Relaxed structures from a DFT study of an O vacancy near the interface of amorphous SiO2 on amorphous InGaZnO4

They can include metastable forms and reference structures, such as a clean host or a free molecule. Learned potentials proposed many of the starting structures, and made any amorphous part.

A periodic cell (Ga40In40O299Si70Zn40), relaxed in HSE06:
489
Lattice="11 11 0 -11 11 0 0 0 26.3236" pbc="T T T"
Si -1.659 10.076 0.112
Si 9.005 9.681 0.208
O -3.346 9.961 0.173
O 8.305 11.178 0.402
O -4.231 12.892 0.417
O 1.58 7.551 0.538
O 7.584 8.841 0.474
O -1.216 11.539 0.469
O 6.534 13.028 0.476
O 4.57 14.915 0.513
O 1.545 18.555 0.486
Zn 0.421 5.831 0.611
Zn 8.642 13.099 0.583
Zn -2.115 13.162 0.586
O -6.268 14.77 0.557
Ga -4.678 11.163 0.73
Ga 6.413 11.212 0.717
O 2.205 13.53 0.706
Zn 0.308 16.957 0.72
O 2.245 2.539 0.755
O -8.78 10.528 0.824
In -5.644 5.876 0.919
O 2.54 10.562 0.874
O -1.626 17.275 0.946
In 5.506 5.747 0.993
O -1.496 6.055 0.99
O -4.396 7.521 1.136
O -0.995 9.014 1.175
O -0.804 20.367 1.189
In -2.423 7.607 1.862
In -3.244 18.14 1.911
Ga 0.897 19.804 1.851
Zn 2.973 3.908 2.035
Ga 0.903 8.65 2.003
Zn 2.971 14.923 1.97
O -1.958 3.133 2.143
O 1.011 4.735 2.191
In 1.98 12.038 2.201
O -1.943 14.264 2.176
O 1.02 15.754 2.188
In -8.985 12.028 2.26
O 6.03 10.696 2.415
O -4.916 10.772 2.486
O 4.245 5.347 2.716
Zn -6.315 9.373 2.735
O 4.329 16.421 2.695
Ga -0.331 3.572 2.832
O -8.138 8.475 2.79
Zn 4.557 9.391 2.776
O 2.698 8.451 2.893
Ga -0.299 14.601 2.877
O -0.038 7.436 3.125
O -10.149 10.271 3.138
O 0.782 10.261 3.062
O 0.181 18.501 3.071
O 0.41 1.958 3.226
O -5.01 13.826 3.215
O 5.988 13.815 3.194
O 0.447 12.987 3.278
O -7.426 10.941 3.419
Zn -3.141 13.489 3.433
O 3.118 13.551 3.434
O 3.532 10.938 3.464
O -7.895 13.541 3.498
Zn 7.856 13.477 3.489
O 8.068 8.414 3.551
O -2.83 8.54 3.655
Zn 3.647 6.961 3.772
Zn 7.44 10.226 3.78
Ga -5.484 15.491 3.82
Ga 5.551 15.492 3.791
Zn 3.698 18.004 3.775
O -3.976 5.582 3.922
Zn 0.78 5.849 3.949
Zn -3.557 10.297 3.862
Zn 0.854 16.896 3.925
In 5.082 12.178 4.043
O -4.002 16.596 3.956
Ga -8.684 9.768 4.122
In -5.923 12.194 4.08
Ga 2.21 9.868 4.196
O 8.548 11.793 4.182
O -2.437 11.855 4.22
O -5.819 8.219 4.326
O 5.125 8.181 4.291
O -0.662 4.467 4.484
O -0.623 15.506 4.514
In -0.348 0.579 4.605
In -0.366 11.631 4.638
In -1.073 19.094 4.586
In -1.069 8.138 4.796
Zn -4.15 7.369 4.869
O 2.399 6.111 4.97
Zn 6.826 7.382 4.974
O 2.468 17.118 4.957
O 6.219 10.839 5.24
Ga -8.438 13.174 5.232
Ga 2.574 13.183 5.169
O -4.774 10.892 5.305
In -2.596 4.916 5.391
O -9.294 11.562 5.438
O 1.713 11.555 5.404
In -2.576 15.903 5.384
O 4.78 15.538 5.462
O -6.243 15.565 5.492
O 7.317 14.123 5.572
O -3.715 14.153 5.617
O -0.655 20.795 5.593
O -8.373 8.997 5.715
O 2.6 9.005 5.733
O -0.459 9.836 5.681
O -2.423 6.927 5.831
O -2.371 17.924 5.792
O 4.258 12.838 5.906
O -6.741 12.859 5.948
Zn -5.896 9.311 6.018
Zn 5.061 9.312 5.98
O 0.196 18.031 6.044
O 0.178 6.997 6.116
O -0.909 1.817 6.274
O 1.859 3.541 6.302
Zn -0.143 3.606 6.327
Ga 3.144 4.961 6.322
In 7.935 12.191 6.313
O -0.899 12.856 6.305
O 1.889 14.538 6.268
Ga 3.18 15.957 6.304
In -3.072 12.241 6.364
Zn -0.111 14.643 6.356
Ga 1.882 7.508 6.532
Ga 1.895 18.501 6.512
Ga 5.67 14.498 6.746
Ga -5.351 14.515 6.774
O -4.746 7.945 7.011
O 6.255 7.946 6.975
O -1.535 4.764 7.281
In -8.973 10.469 7.257
In 2.01 10.474 7.27
O -1.546 15.78 7.287
Ga -0.985 17.638 7.438
O 2.995 6.374 7.466
Ga -0.974 6.597 7.532
O -2.803 10.509 7.472
O 8.154 10.54 7.535
O 3.001 17.36 7.46
Zn -0.97 20.796 7.493
Zn -0.941 9.815 7.574
O -6.739 10.145 7.581
O 4.255 10.137 7.565
O -4.867 12.83 7.632
O 6.145 12.813 7.583
O -4.384 4.892 7.659
Ga -6.493 11.966 7.702
Ga 4.511 11.96 7.671
O -4.41 15.909 7.699
Ga -3.45 8.848 7.928
Ga 7.538 8.855 7.926
O -7.012 14.876 7.924
O 4.013 14.866 7.902
O 1.573 8.608 8.196
O -8.262 12.241 8.218
O 2.746 12.249 8.186
O -1.774 19.118 8.232
O 1.6 19.606 8.172
Zn -0.648 1.611 8.317
O -1.758 8.113 8.255
Zn -0.642 12.647 8.341
Zn -5.282 6.614 8.409
Zn 5.71 6.619 8.418
O -10.707 10.93 8.395
O 0.315 10.975 8.443
O 8.498 13.22 8.445
Ga 2.392 14.013 8.442
Ga 2.38 3.005 8.473
O -2.512 13.227 8.459
Ga -3.024 4.013 8.601
Ga -3.031 15.027 8.613
O 0.557 14.258 8.723
O 0.366 17.168 8.738
O 0.546 3.212 8.765
O 0.377 6.126 8.795
In 2.292 6.961 9.414
Ga -4.185 12.486 9.418
Ga 6.842 12.465 9.37
In 2.293 17.961 9.398
O -6.644 7.634 9.51
O 4.355 7.633 9.504
O -4.139 9.123 9.627
O 6.852 9.088 9.631
Ga -0.219 15.701 9.628
Ga -0.215 4.646 9.674
In -6.241 9.61 9.743
In 4.76 9.61 9.735
O -5.968 11.705 9.698
O 5.042 11.703 9.662
Zn -6.179 15.074 9.846
Zn 4.828 15.06 9.833
O -2.048 4.891 9.919
O -4.377 14.304 9.944
O 6.626 14.287 9.913
O -2.049 15.892 9.932
Zn 0.908 9.633 9.986
Zn 0.892 20.624 9.956
O 3.108 14.01 10.243
O -7.889 14.011 10.268
O -4.698 6.125 10.427
O -4.703 17.128 10.445
O 3.491 5.553 10.583
O 3.5 16.547 10.564
O 2.854 10.118 10.742
O -8.15 10.116 10.75
O 7.661 11.714 10.831
In -2.651 9.703 10.927
In 8.352 9.697 10.915
O -0.695 10.35 10.858
O 10.308 10.357 10.854
O -3.337 11.726 10.857
In -7.864 12.112 11.013
In 3.141 12.116 10.992
O 1.382 7.99 11.099
O 1.377 18.992 11.079
Ga -3.061 5.828 11.215
Ga -3.061 16.835 11.223
O 0.527 4.96 11.338
Ga -6.218 6.727 11.31
Ga 4.781 6.726 11.324
O 0.531 15.977 11.3
O -1.231 13.502 11.445
O -1.236 2.502 11.454
Zn 2.362 4.275 11.538
Zn 2.361 15.28 11.512
O -2.017 7.257 11.686
O -2.012 18.266 11.683
In 7.734 13.639 11.804
In -3.254 13.658 11.826
Ga -0.414 0.894 11.866
Ga -0.414 11.894 11.86
O 1.281 1.586 12.009
O 4.749 8.486 12.049
O 1.283 12.584 11.99
O -6.245 8.485 12.056
O 5.716 13.512 12.339
In 0.131 17.908 12.345
In 0.129 6.899 12.357
O -5.274 13.505 12.368
Zn -0.448 3.837 12.633
O -3.389 4.619 12.568
Zn -0.421 14.838 12.604
O -3.391 15.633 12.584
In -8.308 8.916 12.714
In 2.691 8.911 12.723
O -3.427 9.481 12.832
O 7.582 9.48 12.828
O 4.57 5.708 13.08
O -7.391 12.138 13.079
O 3.61 12.139 13.058
O 4.576 16.709 13.069
O 2.194 6.854 13.385
O -1.072 11.037 13.422
O 9.935 11.035 13.431
O 2.462 15.173 13.446
O 2.2 17.86 13.366
O 2.465 4.165 13.47
Zn -2.492 7.89 13.541
Ga -5.248 9.193 13.529
Ga 5.756 9.198 13.511
Si 5.122 12.543 13.523
Zn -2.485 18.895 13.54
O 5.933 11.136 13.623
Si -5.88 12.54 13.55
O -0.747 5.497 13.675
O -0.599 8.379 13.705
O -5.071 11.132 13.667
O -0.727 16.489 13.656
O -0.59 19.379 13.714
O -9.624 10.122 13.762
O 1.367 10.122 13.756
Zn -3.092 11.199 13.774
Zn 7.914 11.19 13.791
Si 3.121 5.621 13.898
In -5.038 15.22 13.891
In 5.971 15.224 13.882
Si 3.124 16.624 13.882
In 1.912 2.06 14.016
O -2.765 13.096 14.013
In 1.918 13.066 13.993
O 8.233 13.09 14.018
O -0.131 13.685 14.141
O -0.136 2.689 14.159
Si -0.164 9.869 14.152
Si -0.154 20.869 14.162
O -4.343 7.764 14.411
O 6.644 7.768 14.403
O -6.919 9.22 14.507
O 4.078 9.225 14.49
O -5.883 13.541 14.788
O 5.131 13.539 14.765
Si -1.529 2.547 14.983
Si -1.52 13.547 14.971
Si -1.242 5.448 15.21
Si -1.233 16.452 15.188
O -2.345 6.64 15.421
O -2.349 17.637 15.378
O -1.915 4.022 15.542
O -4.643 5.304 15.515
O 3.411 5.646 15.487
O -1.894 15.024 15.535
O -4.645 16.305 15.518
O 3.408 16.651 15.473
Si -3.993 6.728 15.623
Si -3.994 17.729 15.607
O -0.638 10.019 15.712
O -0.619 21.031 15.727
O -8.942 12.976 15.994
O 2.107 12.998 15.965
Si -6.945 9.684 16.073
Si 4.065 9.706 16.05
O -1.262 1.559 16.229
O 0.019 5.675 16.173
O 5.377 10.635 16.212
O -1.266 12.546 16.209
O 0.013 16.716 16.16
O -5.622 10.586 16.281
O 7.901 10.802 16.412
O -8.256 10.498 16.515
O 2.754 10.511 16.507
O -3.105 10.785 16.463
Si -1.496 11.011 16.65
Si 9.509 11.021 16.655
Si 3.587 5.125 17.012
O -4.346 7.389 17.049
O 6.679 7.387 17.041
O 4.363 14.743 17.045
Si 3.574 16.127 17
O -6.778 8.443 17.076
O 4.267 8.478 17.063
Si 2.475 11.995 17.136
O -6.622 14.743 17.07
Si -4.494 11.187 17.241
Si 6.506 11.22 17.177
Si -8.553 11.971 17.158
O -4.708 12.782 17.396
O 6.308 12.812 17.363
O 2.095 4.962 17.641
O 2.078 15.977 17.621
Si 0.578 5.513 17.663
Si 0.566 16.543 17.651
Si 5.281 7.504 17.848
O 4.454 6.13 17.944
Si -5.743 7.492 17.862
Si -6.061 13.519 17.931
Si 4.955 13.542 17.915
O -7.233 12.412 18.005
O 3.794 12.42 17.996
O 4.446 17.108 17.954
O -1.079 10.774 18.18
O 9.887 10.784 18.198
O 1.279 11.915 18.22
O 0.562 7.003 18.3
O -9.733 11.864 18.262
O 0.561 18.031 18.298
O -0.392 4.551 18.541
O -0.411 15.578 18.516
O 6.453 10.538 18.636
O -4.53 10.531 18.717
Si -0.075 11.714 19.042
Si -0.093 0.687 19.086
O -0.885 2.075 19.336
O -5.28 8.079 19.306
O 5.744 8.092 19.294
O -0.9 13.084 19.277
O -5.674 14.075 19.408
O 5.358 14.118 19.382
O 2.607 8.155 19.575
O 2.596 19.144 19.621
Si 1.183 7.395 19.721
Si 1.163 18.398 19.736
Si -0.651 3.587 19.81
Si 5.88 9.629 19.825
Si -0.652 14.589 19.77
Si -5.125 9.597 19.883
O -6.638 9.98 20.341
O 4.37 9.988 20.302
O 3.122 14.988 20.424
O 3.091 3.909 20.509
O 1.435 6.04 20.548
O 0.196 8.389 20.524
O -10.783 10.997 20.508
O 0.261 11.03 20.457
O 1.378 17.028 20.542
Si 4.707 14.869 20.637
O 0.174 19.377 20.557
O -1.888 4.114 20.74
O 0.658 14.53 20.699
Si -6.315 14.823 20.665
O -1.884 15.099 20.714
O 0.628 3.566 20.779
O 5.169 5.364 20.803
Si 3.347 8.865 20.833
O 5.24 16.388 20.838
Si -7.66 8.856 20.877
Si 1.789 4.593 21.138
O 6.797 9.86 21.119
Si 1.791 15.58 21.085
O -4.231 9.731 21.211
Si 0.628 9.735 21.329
Si 0.603 20.707 21.388
O -6.919 7.694 21.746
O 4.05 7.692 21.717
O -8.813 9.608 21.726
O 2.207 9.629 21.683
Si 4.998 6.419 22.006
O -5.968 14.028 22.019
O 4.99 14.035 21.988
Si -5.966 6.426 22.056
Si -2.159 3.974 22.327
O 6.492 6.935 22.276
Si -2.151 14.968 22.304
O -4.48 6.928 22.403
Si 6.806 10.419 22.646
O -3.407 14.008 22.591
O 7.55 14.064 22.588
O 1.934 4.814 22.728
O -0.133 9.811 22.729
Si -4.205 10.34 22.727
O 1.945 15.758 22.673
O -4.889 11.802 22.77
O 6.108 11.864 22.823
O -2.136 19.029 22.849
O -0.154 20.751 22.803
O -2.066 8.033 22.861
O 8.382 10.635 22.987
Si -4.853 13.388 22.98
Si 6.105 13.458 22.986
O -0.794 14.495 23.03
O -2.467 16.416 23.025
O -0.843 3.408 23.072
O -2.427 5.414 23.084
O -2.631 10.593 23.061
Si -3.128 6.892 23.241
Si -3.199 17.871 23.175
O 4.397 5.619 23.311
O 4.393 16.599 23.318
Si -1.532 9.475 23.412
Si 9.396 9.462 23.411
O 6.143 9.362 23.635
O -4.865 9.35 23.792
Si 2.96 5.128 23.918
Si 2.932 16.125 23.878
O -5.25 13.746 24.508
O 5.732 13.902 24.5
Si -0.41 3.442 24.635
Si -0.389 14.498 24.606
O 2.369 17.429 24.669
O 2.99 3.763 24.804
O 2.454 6.413 24.785
O -3.416 6.952 24.842
O 0.784 13.412 24.819
O 2.98 14.768 24.771
O -3.591 17.887 24.755
O 0.778 2.383 24.897
O -1.271 9.446 24.995
O -1.515 20.427 25.013
O -8.162 9.159 25.065
O 2.939 9.157 25.096
O -7.96 11.987 25.109
O 3.073 12.007 25.056
O -0.123 4.949 25.199
O -0.112 15.993 25.233
O -1.804 14.179 25.338
O -1.811 3.121 25.416
In 6.031 8.448 25.395
Si 2.294 13.426 25.413
Si 2.31 2.422 25.462
In -2.313 5.26 25.638
In -4.827 8.49 25.609
In -2.277 16.306 25.594
Si 2.74 18.641 25.68
Si 2.806 7.662 25.761
Si 3.363 10.585 25.831
Si -7.788 10.538 25.876
Si -5.007 14.183 26.044
O 5.02 10.387 26.085
Si 5.855 14.306 26.061
O -4.065 15.494 26.141
O -6.706 7.34 26.154
O -4.172 4.616 26.256
O 4.378 7.377 26.267
O -6.178 10.343 26.296

A periodic cell (Ga40In40O299Si70Zn40, charge -1, net moment 1 μB), relaxed in HSE06:
489
Lattice="11 11 0 -11 11 0 0 0 26.3236" pbc="T T T"
O -6.321 10.327 0.049
O -3.48 9.988 0.133
Si -1.801 9.985 0.124
Si 9.251 10.052 0.105
O 4.655 10.497 0.076
O -4.406 15.562 0.202
O 7.578 9.832 0.259
O 6.682 12.879 0.292
O -1.19 11.409 0.418
O 9.638 11.53 0.442
O -4.117 12.841 0.362
O 1.138 7.645 0.502
Zn -2.088 13.014 0.468
O 4.572 14.704 0.513
Zn 0.414 16.811 0.548
O 1.516 18.493 0.501
Zn 0.271 5.787 0.647
Zn 8.762 13.162 0.581
O 2.015 13.511 0.621
O -6.465 13.924 0.593
O 3.814 7.68 0.721
O 2.148 10.492 0.744
Ga 6.282 11.127 0.722
Ga -4.803 11.195 0.72
O 1.95 2.573 0.783
In -5.701 5.77 0.85
O -8.963 10.452 0.844
O -1.659 5.984 1.025
O -4.483 7.44 1.138
O -1.472 16.969 1.13
O -0.972 20.018 1.115
In 5.75 6.454 1.195
O -1.291 8.954 1.278
Zn 3.632 9.315 1.829
Zn 3.298 3.73 1.853
Zn 2.95 14.849 1.886
Ga 0.913 19.798 1.881
O -1.928 14.19 2.025
In -2.584 7.428 2.07
Ga 0.503 8.616 2.057
In 1.729 12.003 2.1
In -2.211 18.587 2.073
O -2.036 3.119 2.236
O 0.845 4.796 2.238
In -9.177 12.053 2.229
O 1.041 15.759 2.175
O 4.414 5.372 2.511
O -5.011 10.8 2.478
O 6.274 11.136 2.521
O 4.27 16.406 2.637
Zn -6.446 9.405 2.741
O -8.384 8.483 2.846
Ga -0.349 14.647 2.808
Ga -0.416 3.607 2.895
O 2.251 8.326 2.969
O 0.585 10.286 3.073
O 3.414 10.768 3.112
O -0.159 18.543 3.122
O 0.671 21.294 3.141
O -0.407 7.39 3.188
O -4.999 13.824 3.207
O 5.944 13.919 3.18
O -7.556 10.947 3.337
O 0.381 13.042 3.306
Zn -3.147 13.44 3.28
O 3.047 13.415 3.257
O 0.386 2.033 3.398
Zn 7.73 13.306 3.432
O -7.895 13.541 3.444
Zn 3.567 6.952 3.645
In 4.879 12.178 3.707
Zn 3.594 17.992 3.706
O -2.988 8.549 3.783
O 8.102 8.623 3.756
Ga -5.439 15.52 3.752
Ga 5.546 15.578 3.785
O -3.979 5.694 3.9
Zn 0.684 5.902 3.921
Zn -3.676 10.32 3.873
O -3.941 16.566 3.89
Zn 0.725 16.945 3.893
In -6.029 12.222 4.003
Ga 2.123 9.863 4.139
Zn 7.159 10.29 4.052
Ga -8.833 9.886 4.178
O -2.498 11.854 4.207
O 5.069 7.959 4.277
O -5.959 8.219 4.264
O -0.698 15.536 4.445
O 8.424 11.793 4.452
O -0.743 4.499 4.559
In -0.416 11.623 4.628
In -0.433 0.623 4.691
O 2.335 6.13 4.908
Zn 6.781 7.32 4.884
In -1.21 8.197 4.916
O 2.347 17.188 4.918
In -1.115 19.222 4.886
Zn -4.283 7.404 4.958
Ga 2.516 13.225 5.043
Ga -8.491 13.229 5.172
O 5.64 10.834 5.306
O -4.927 10.907 5.273
O 1.775 11.539 5.279
In -2.648 4.952 5.402
O -9.283 11.577 5.398
O -6.261 15.594 5.417
In -2.611 15.905 5.386
O 4.773 15.752 5.453
O 4.313 13.084 5.618
O -3.761 14.171 5.648
O -8.393 9.04 5.719
O 2.588 9.019 5.702
O -0.39 9.848 5.73
O 7.22 14.214 5.678
O -0.34 20.849 5.784
Zn 4.797 9.007 5.901
O -6.782 12.916 5.907
O -2.444 17.921 5.853
O -2.504 6.945 5.968
Zn -6.052 9.333 5.965
O 0.114 7.022 6.135
O 1.839 14.597 6.062
O 0.149 18.023 6.122
Ga 3.123 5.005 6.236
Ga 3.108 16.007 6.247
O 1.846 3.583 6.27
In -3.119 12.275 6.342
O -0.913 12.874 6.265
Zn -0.121 14.66 6.279
O -0.84 1.878 6.363
Zn -0.151 3.696 6.357
Ga 1.824 7.53 6.5
In 8.023 12.407 6.515
Ga 1.854 18.552 6.513
Ga -5.394 14.528 6.728
Ga 5.562 14.541 6.708
Ga 4.692 11.718 6.88
O 6.192 7.878 6.969
O -4.835 7.982 6.964
O 8.14 10.453 7.233
O -1.594 4.795 7.331
In -9.082 10.504 7.253
O -2.799 10.48 7.314
In 2.015 10.49 7.253
O -1.543 15.761 7.279
O 2.935 6.385 7.423
O 2.95 17.395 7.433
Ga -1.022 17.615 7.525
Ga -1.042 6.63 7.559
Zn -0.933 9.858 7.621
O 4.265 10.045 7.557
O -6.805 10.161 7.583
Ga -6.55 11.979 7.617
O 6.044 12.738 7.623
O -4.917 12.815 7.63
Zn -1.008 20.848 7.626
O -4.491 4.908 7.736
O -4.429 15.889 7.701
Ga 7.475 8.848 7.827
O 2.97 12.246 7.789
O 3.938 14.915 7.825
Ga -3.491 8.867 7.852
O -7.018 14.907 7.897
O 1.559 8.629 8.188
O -8.303 12.273 8.161
O -1.825 19.133 8.247
O 1.562 19.634 8.199
O -1.798 8.172 8.297
Zn -0.65 12.679 8.29
Zn -0.627 1.699 8.42
Zn -5.326 6.635 8.394
Zn 5.726 6.605 8.422
O 0.352 11.037 8.437
O -2.537 13.199 8.423
Ga 2.473 13.862 8.406
Ga 2.387 3.037 8.452
O -10.737 10.989 8.497
O 8.484 13.265 8.451
Ga -3.089 4.028 8.615
Ga -3.045 14.998 8.587
O 0.629 14.221 8.658
O 0.561 3.281 8.765
O 0.32 6.179 8.824
O 0.336 17.155 8.792
In 2.285 6.956 9.391
Ga -4.259 12.48 9.415
In 2.272 17.951 9.39
O -6.669 7.63 9.518
O 4.344 7.623 9.508
O -4.179 9.185 9.546
O 6.826 9.186 9.528
Ga 6.517 12.462 9.471
Ga -0.184 15.623 9.615
Ga -0.245 4.682 9.68
In -6.292 9.621 9.691
In 4.691 9.621 9.661
O -6.024 11.712 9.716
Zn 4.766 15.101 9.748
Zn -6.187 15.074 9.81
O -4.389 14.298 9.938
O 6.534 14.292 9.922
O -2.029 15.824 9.914
O -2.082 4.836 9.965
Zn 0.925 9.615 9.996
O 4.969 11.614 10.044
Zn 0.905 20.627 10.005
O 3.107 13.924 10.2
O -7.893 14.004 10.253
O -4.678 6.188 10.444
O -4.67 17.153 10.435
O 3.507 16.518 10.549
O 3.506 5.541 10.567
O 7.668 11.78 10.738
In 8.304 9.773 10.822
O -8.162 10.114 10.775
O 2.777 10.088 10.775
O -0.698 10.336 10.824
O -3.348 11.72 10.815
In -2.664 9.694 10.853
O 10.293 10.328 10.899
In -7.831 12.113 11.034
O 1.384 7.939 11.096
In 3.196 12.07 11.118
O 1.391 18.968 11.092
Ga -3.064 5.834 11.232
Ga -3.032 16.799 11.199
O 0.53 4.939 11.341
Ga -6.217 6.716 11.318
Ga 4.794 6.725 11.306
O 0.559 15.915 11.29
O -1.2 13.461 11.429
O -1.204 2.463 11.471
Zn 2.373 4.274 11.527
Zn 2.382 15.211 11.484
O -1.99 7.24 11.681
O -1.967 18.204 11.667
Ga -0.371 11.861 11.848
In -3.229 13.639 11.794
In 7.759 13.651 11.767
Ga -0.385 0.861 11.905
O 1.31 1.552 12.04
O 1.317 12.568 12.04
O -6.256 8.462 12.091
O 4.752 8.461 12.066
In 0.139 17.868 12.332
In 0.14 6.868 12.361
O -5.239 13.477 12.367
O 5.764 13.486 12.402
Zn -0.421 3.807 12.643
O -3.372 4.607 12.572
Zn -0.401 14.797 12.598
O -3.37 15.603 12.561
In -8.296 8.892 12.736
In 2.701 8.875 12.717
O 7.581 9.493 12.739
O -3.428 9.47 12.764
O 4.597 5.691 13.071
O -7.352 12.134 13.103
O 4.603 16.688 13.058
O 3.646 12.133 13.176
O 2.216 6.833 13.395
O -1.041 11.006 13.403
O 2.501 15.145 13.433
O 2.219 17.831 13.366
O 2.493 4.153 13.463
Zn -2.477 7.905 13.51
Ga -5.231 9.189 13.533
Ga 5.781 9.188 13.496
O 9.962 11.01 13.474
Zn -2.469 18.916 13.46
Si -5.836 12.531 13.566
Si 5.174 12.531 13.599
O -0.729 16.452 13.633
O -0.716 5.466 13.69
O -0.588 8.35 13.703
O -5.03 11.12 13.688
O 5.979 11.119 13.696
Zn -3.054 11.187 13.704
O -0.581 19.348 13.719
O -9.606 10.076 13.803
O 1.387 10.075 13.778
Zn 7.951 11.185 13.752
Si 3.155 5.605 13.898
In -4.998 15.219 13.886
In 6.011 15.214 13.901
Si 3.154 16.6 13.87
In 1.952 2.065 14.032
O -2.725 13.075 14.005
In 1.939 13.073 14.049
O 8.274 13.082 14.013
O -0.099 2.669 14.177
Si -0.15 9.837 14.152
O -0.103 13.671 14.151
Si -0.139 20.827 14.196
O -4.279 7.799 14.434
O 6.737 7.794 14.391
O 4.133 9.197 14.506
O -6.873 9.238 14.554
O -5.815 13.54 14.798
O 5.198 13.539 14.831
Si -1.497 2.526 14.992
Si -1.491 13.524 14.979
Si -1.203 5.431 15.228
Si -1.204 16.431 15.175
O -2.302 6.622 15.441
O -2.299 17.616 15.418
O -4.625 5.335 15.514
O 3.451 5.63 15.488
O -1.862 15.002 15.544
O -4.622 16.337 15.496
O 3.455 16.634 15.459
O -1.873 4.001 15.565
Si -3.941 6.743 15.637
Si -3.937 17.745 15.605
O -0.665 9.984 15.699
O -0.606 20.987 15.761
O -8.85 13.011 16.006
O 2.086 13.001 16.03
Si -6.889 9.729 16.111
Si 4.113 9.683 16.061
O 0.092 16.694 16.088
O -1.239 1.525 16.23
O 0.061 5.673 16.188
O -1.223 12.515 16.207
O 5.425 10.597 16.282
O -5.601 10.68 16.326
O 2.803 10.514 16.464
O -3.09 10.815 16.543
O 7.931 10.762 16.512
O -8.211 10.526 16.559
Si -1.475 10.988 16.667
Si 9.537 10.995 16.688
Si 3.636 5.132 17.02
O 6.702 7.418 17.028
Si 3.634 16.145 16.995
O -4.277 7.403 17.069
O -6.689 8.499 17.125
O 4.264 8.459 17.09
Si 2.523 11.966 17.15
O -6.582 14.745 17.086
O 4.406 14.752 17.06
Si -8.497 12.01 17.184
Si -4.471 11.238 17.311
Si 6.539 11.197 17.257
O 6.356 12.799 17.402
O -4.676 12.829 17.534
O 2.137 16.022 17.615
Si 0.614 16.551 17.593
O 2.147 4.999 17.662
Si 0.624 5.528 17.679
Si -5.669 7.515 17.887
Si 5.315 7.508 17.858
Si 4.996 13.54 17.918
O 4.509 17.134 17.938
O 4.518 6.118 17.959
O 3.846 12.41 17.987
Si -6.044 13.571 18.027
O -7.208 12.451 18.08
O -0.998 10.699 18.175
O 9.943 10.795 18.228
O 0.552 18.038 18.243
O 0.575 7.01 18.333
O 1.388 11.782 18.279
O -9.706 11.924 18.252
O -0.364 15.562 18.423
O -0.319 4.549 18.556
O 6.454 10.559 18.739
O -4.505 10.543 18.769
Si -0.009 11.654 19.035
Si -0.048 0.728 19.091
O -0.808 13.046 19.111
O -5.209 8.08 19.345
O 5.768 8.085 19.308
O -0.838 2.107 19.367
O 5.362 14.119 19.393
O -5.734 14.199 19.494
Si -0.628 14.54 19.64
O 2.59 19.128 19.576
O 2.588 8.102 19.665
Si 1.14 18.413 19.685
Si -0.585 3.615 19.842
Si 1.12 7.428 19.778
Si -5.107 9.607 19.925
Si 5.87 9.603 19.892
O 4.348 9.95 20.346
O -6.644 9.957 20.311
O 3.09 15.031 20.358
O 0.138 8.485 20.498
O -10.713 11.048 20.506
O 0.249 11.089 20.52
O -1.936 14.934 20.504
O 1.316 17.045 20.509
O 0.171 19.424 20.488
O 0.631 14.528 20.642
Si 4.667 14.876 20.616
O -1.858 4.159 20.706
O 3.137 4.246 20.652
O 1.235 6.123 20.708
O 0.696 3.597 20.823
Si -7.668 8.835 20.836
Si -6.292 14.95 20.794
O 5.222 16.382 20.835
Si 3.325 8.841 20.907
O 5.385 5.413 21.041
Si 1.749 15.594 21.029
O 6.753 9.747 21.223
Si 1.744 4.716 21.282
O -4.274 9.804 21.284
Si 0.63 20.728 21.347
Si 0.592 9.774 21.376
O -6.971 7.666 21.721
O -8.797 9.596 21.696
O 2.169 9.617 21.735
O 4.052 7.692 21.802
O 4.891 14.045 21.977
Si -6.013 6.414 22.05
O -6.06 14.03 22.098
Si -2.228 14.981 22.087
Si 5.019 6.464 22.217
Si -2.199 4.027 22.279
O -4.548 6.961 22.392
O -3.476 14.048 22.469
O 7.472 14.159 22.504
O -2.52 16.518 22.468
O 1.901 15.749 22.62
O 6.405 7.084 22.746
Si 6.844 10.462 22.686
O 6.132 11.907 22.662
O -2.14 8.067 22.817
O -0.189 9.827 22.772
Si -4.261 10.385 22.815
O -2.14 19.118 22.785
O -0.109 20.778 22.761
O 1.848 4.916 22.883
O 8.437 10.708 22.929
O -4.922 11.856 22.911
Si 6.064 13.48 22.918
O -0.917 14.566 22.933
O -0.898 3.452 23.03
O -2.465 5.466 23.023
Si -4.875 13.457 23.03
Si -3.186 6.919 23.21
O -2.682 10.612 23.163
Si -3.048 17.848 23.154
O 4.333 16.589 23.31
O 4.322 5.624 23.433
Si -1.59 9.465 23.448
Si 9.437 9.524 23.363
O -4.949 9.371 23.839
Si 2.866 16.107 23.845
O 6.22 9.621 23.883
Si 2.906 5.151 24.078
O 5.677 13.845 24.445
O -5.111 13.943 24.55
Si -0.526 14.533 24.5
Si -0.467 3.505 24.595
O 2.287 17.401 24.649
O 0.633 13.421 24.697
O 2.877 14.755 24.75
O 0.724 2.446 24.812
O -3.486 6.957 24.809
O -3.074 17.729 24.777
O 2.958 3.754 24.9
O -1.371 9.313 25.033
O 2.86 11.972 24.966
O -1.423 20.467 24.957
O 2.523 6.375 25.081
O -8.245 9.128 25.085
O 2.799 9.098 25.096
O -0.179 5.011 25.169
O -8.113 11.959 25.18
O -0.206 15.963 25.192
Si 2.129 13.414 25.33
O -1.943 14.174 25.261
O -1.889 3.214 25.352
In 6.365 8.302 25.385
Si 2.201 2.424 25.508
In -2.392 5.293 25.61
In -4.879 8.464 25.641
Si 2.686 18.602 25.668
Si 3.122 10.572 25.772
Si -7.922 10.509 25.921
In -2.456 16.101 25.929
Si 2.557 7.718 25.99
Si 5.873 14.178 26.015
O -6.763 7.274 26.119
O -4.243 4.553 26.198
Si -5.093 14.103 26.171
